KVOSe (Pmm2)

This crystal was modelled from AgVOSe (Pmm2; itself a randomly generated crystal) by replacing Ag by K.

The geometry is from PBEsol (VASP, 520 eV cutoff) under symmetry constraints.

Computing times, on virtual CPUs of a shared Intel Xeon server
Method | k-points | One run
PBEsol (VASP) | 10×10×7 | 4.2 min on 1 CPU
One run is the wall time to compute the 4-atom cell from scratch, at fixed geometry with those k-points, plus any analysis of its bands, orbitals and charges, which differs between methods.

The cell's proportions changed by 24% as it relaxed. A machine-learned potential finds that this structure, once disturbed, distorts and gains at least 63 meV per atom. The Fermi velocity is from interpolated bands, which at times puts it 10 to 20% too low. The density of states is a broadened average over interpolated bands, and can be 20% or more from the value at the Fermi level itself. Bulk KVOSe was computed with parallel spins. At its relaxed geometry under PBEsol, the lower of two antiparallel starts ends within 15 meV per magnetic atom, so the true order is left open.

Formation energy (eV/atom): PBEsol gives −1.270
Spin moment per atom (μB): PBEsol gives 0.50
Volume per atom (Å³): PBEsol gives 22.22
Density of states at E_F (states/eV per atom): PBEsol gives 0.41
Mean Fermi velocity (10⁵ m/s): PBEsol gives 2.5

It has no band gap in PBEsol, and the states at the Fermi level are mainly V d. The machine-learned potential PET-OMat-S has no result, as it relaxes the crystal to another structure.

The crystal is orthorhombic (Pmm2). Its primitive cell in fractional coordinates:
a, b, c = 3.411, 4.449, 5.858 Å; α, β, γ = 90°, 90°, 90°
O 0.5 0 0.8365
V 0 0 0.9645
Se 0 0.5 0.134
K 0.5 0.5 0.5949